Relaxed surfaces of MoTaO4 (Cmmm)

Miller indices refer to the conventional cell with roughly a = 6.8 Å, b = 6.8 Å, c = 3.1 Å. A slab's termination, or an adsorbate's site, needn't be the most stable one. Unless it was free, the lattice is the bulk crystal's, which may come from another functional.

A (100) slab (8 Mo, 32 O and 8 Ta atoms), relaxed in r2SCAN+U:
48
Lattice="6.2435 0 0 0 6.7491 0 0 0 27.6923" pbc="T T F"
O 0 0 7.46
O 3.122 0 7.46
Ta 1.561 0 8.603
Ta 4.682 0 8.603
O 1.561 1.989 8.655
O 4.683 1.989 8.655
O 1.561 4.76 8.655
O 4.683 4.76 8.655
Mo 0 3.375 8.836
Mo 3.122 3.375 8.836
O 0 0 9.983
O 3.122 0 9.983
O 0 3.375 10.881
O 3.122 3.375 10.881
Mo 0 0 12.064
Mo 3.122 0 12.064
O 1.561 1.428 12.126
O 4.683 1.428 12.126
O 1.561 5.321 12.126
O 4.683 5.321 12.126
Ta 1.561 3.375 12.196
Ta 4.683 3.375 12.196
O 0 3.375 13.431
O 3.122 3.375 13.431
O 0 0 14.261
O 3.122 0 14.261
Ta 1.561 0 15.496
Ta 4.683 0 15.496
O 1.561 1.946 15.567
O 4.683 1.946 15.567
Mo 0 3.375 15.628
Mo 3.122 3.375 15.628
O 1.561 4.803 15.567
O 4.683 4.803 15.567
O 0 0 16.812
O 3.122 0 16.812
O 0 3.375 17.709
O 3.122 3.375 17.709
Mo 0 0 18.857
Mo 3.122 0 18.857
O 1.561 1.385 19.037
O 4.683 1.385 19.037
O 1.561 5.364 19.037
O 4.683 5.364 19.037
Ta 1.561 3.375 19.09
Ta 4.682 3.375 19.09
O 0 3.375 20.232
O 3.122 3.375 20.232
